Lu2PbCl2 (R-3m)

The starting structure is a guess, made by putting other elements into a known structure and scaling its cell.

Structure relaxed by r2SCAN+D3(BJ) in our DFT code. Also run on that structure: TM (VASP) and all-electron LDA (FLEUR). Relaxed separately: rVV10 (our DFT code).

Computing times, on virtual CPUs of a shared Intel Xeon server
Method | k-points | One run
r2SCAN+D3(BJ) (our DFT code) | 11×11×11 | 2.2 min on 1 CPU
r2SCAN+D3(BJ) (VASP) | 11×11×11 | not given
rVV10 (our DFT code) | 11×11×11 | 1.9 min on 1 CPU
LDA (FLEUR) | 11×11×11 | not given
r2SCAN+rVV10 (our DFT code) | 11×11×11 | 1.7 min on 1 CPU
TM (VASP) | 11×11×11 | not given
HSE06+D3(BJ) (our DFT code) | 10×10×10 | 75 s on 16 CPUs
HSE03 (our DFT code) | 10×10×10 | 70 s on 16 CPUs
One run is the wall time to compute the 5-atom cell from scratch, at fixed geometry with those k-points, plus any analysis of its bands, orbitals and charges, which differs between methods.

TM is Tao and Mo's meta-GGA, which comes from an expansion of the density matrix. The density of states is a broadened average over interpolated bands, and can be 20% or more from the value at the Fermi level itself. A review of the runs doubts the band gap from HSE03 (our DFT code), as a threshold in the analysis may have set a very small gap to zero, or decided whether a gap counts as direct.

The crystal is trigonal, R-3m (No. 166, hexagonal axes), with a = 4.134 Å, c = 27.601 Å. Its sites are Cl 6c (0, 0, 0.2178); Lu 6c (0, 0, 0.3961); Pb 3a (0, 0, 0).

Property | Method and value
Formation energy (eV/atom) | r2SCAN+D3(BJ) gives −1.547, rVV10 gives −1.322
Volume per atom (Å³) | r2SCAN+D3(BJ) gives 27.23, rVV10 gives 27.67
Bulk modulus (GPa) | rVV10 gives 27
Density of states at E_F (states/eV per atom) | r2SCAN+D3(BJ) gives 0.12, rVV10 gives 0.24, TM gives 0.22, LDA gives 0.21
Shear modulus (GPa) | rVV10 gives 14
Highest phonon at Γ (cm⁻¹) | rVV10 gives 201

It has no band gap in r2SCAN+D3(BJ), and the states at the Fermi level are mainly Lu d. It has none in HSE03 either.

At 0 K, rVV10 finds no imaginary vibration at the zone centre.